Relaxed crystal structures

AgVAs2Se6 (P1), relaxed in r2SCAN+rVV10:
{"group": "P1", "cell": {"a": 6.433, "b": 6.438, "c": 7.108, "alpha": 81.57, "beta": 72.66, "gamma": 60.51}, "sites": [["Ag", "1a", 0, 0, 0], ["V", "1a", 0.6984, 0.7001, 0.9972], ["As", "1a", 0.2954, 0.3447, 0.1774], ["As", "1a", 0.405, 0.3539, 0.8208], ["Se", "1a", 0.0638, 0.3913, 0.7404], ["Se", "1a", 0.3084, 0.9773, 0.2594], ["Se", "1a", 0.4658, 0.6888, 0.754], ["Se", "1a", 0.606, 0.3884, 0.2455], ["Se", "1a", 0.7628, -0.0194, 0.7312], ["Se", "1a", 0.892, 0.6755, 0.2612]]}

AgVP2Te6 (P1), relaxed in r2SCAN+rVV10:
{"group": "P1", "cell": {"a": 6.869, "b": 6.862, "c": 7.521, "alpha": 81.59, "beta": 72.4, "gamma": 60.25}, "sites": [["Ag", "1a", 0, 0, 0], ["V", "1a", 0.7159, 0.7111, 1.0005], ["P", "1a", 0.3241, 0.3557, 0.1576], ["P", "1a", 0.4126, 0.3679, 0.8481], ["Te", "1a", 0.0903, 0.4021, 0.7468], ["Te", "1a", 0.329, 0.9984, 0.2612], ["Te", "1a", 0.4701, 0.7017, 0.7681], ["Te", "1a", 0.6291, 0.3916, 0.2383], ["Te", "1a", 0.77, 0.0045, 0.7352], ["Te", "1a", 0.922, 0.6791, 0.2635]]}

CuVP2Se6 (P1), relaxed in r2SCAN+rVV10:
{"group": "P1", "cell": {"a": 6.307, "b": 6.306, "c": 7.025, "alpha": 81.18, "beta": 71.76, "gamma": 58.68}, "sites": [["Cu", "1a", 0, 0, 0], ["V", "1a", 0.7418, 0.7408, 0.9989], ["P", "1a", 0.3529, 0.3854, 0.1649], ["P", "1a", 0.4438, 0.4077, 0.8356], ["Se", "1a", 0.1421, 0.4225, 0.7392], ["Se", "1a", 0.3367, 1.0501, 0.262], ["Se", "1a", 0.4648, 0.7535, 0.7798], ["Se", "1a", 0.6801, 0.3893, 0.2196], ["Se", "1a", 0.8108, 0.0468, 0.7382], ["Se", "1a", 0.9573, 0.7196, 0.2601]]}

CuAlP2Se6 (P312), relaxed in r2SCAN+rVV10:
{"group": "P312", "cell": {"a": 6.223, "c": 6.688}, "sites": [["Cu", "1c", "1/3", "2/3", 0], ["Al", "1e", "2/3", "1/3", 0], ["P", "2g", 0, 0, 0.165], ["Se", "6l", 0.3492, 0.0117, 0.2451]]}

AgAlP2Se6 (P312), relaxed in r2SCAN+rVV10:
{"group": "P312", "cell": {"a": 6.339, "c": 6.868}, "sites": [["Ag", "1c", "1/3", "2/3", 0], ["Al", "1e", "2/3", "1/3", 0], ["P", "2g", 0, 0, 0.1619], ["Se", "6l", 0.3521, 0.0364, 0.2474]]}

AuVP2Se6 (P1), relaxed in r2SCAN+rVV10:
{"group": "P1", "cell": {"a": 6.334, "b": 6.328, "c": 7.043, "alpha": 81.9, "beta": 72.65, "gamma": 60.59}, "sites": [["Au", "1a", 0, 0, 0], ["V", "1a", 0.7399, 0.7398, 1.0016], ["P", "1a", 0.3483, 0.3793, 0.1676], ["P", "1a", 0.4351, 0.3993, 0.838], ["Se", "1a", 0.1233, 0.4215, 0.7511], ["Se", "1a", 0.3445, 1.0387, 0.259], ["Se", "1a", 0.4967, 0.7193, 0.7645], ["Se", "1a", 0.6434, 0.4194, 0.2398], ["Se", "1a", 0.78, 0.0476, 0.7303], ["Se", "1a", 0.9605, 0.6913, 0.27]]}

AgVP2Se6 (P1), relaxed in r2SCAN+U+rVV10:
{"group": "P1", "cell": {"a": 6.321, "b": 6.324, "c": 7.037, "alpha": 81.89, "beta": 73.34, "gamma": 60.9}, "sites": [["Ag", "1a", 0.006, 0.006, 0], ["V", "1a", 0.7021, 0.7037, 0.9993], ["P", "1a", 0.3076, 0.3499, 0.1639], ["P", "1a", 0.4031, 0.3591, 0.8361], ["Se", "1a", 0.0855, 0.3881, 0.748], ["Se", "1a", 0.3089, 1.005, 0.2555], ["Se", "1a", 0.468, 0.6749, 0.7544], ["Se", "1a", 0.5962, 0.3913, 0.2454], ["Se", "1a", 0.7447, 0.01, 0.7369], ["Se", "1a", 0.9264, 0.6617, 0.2591]]}
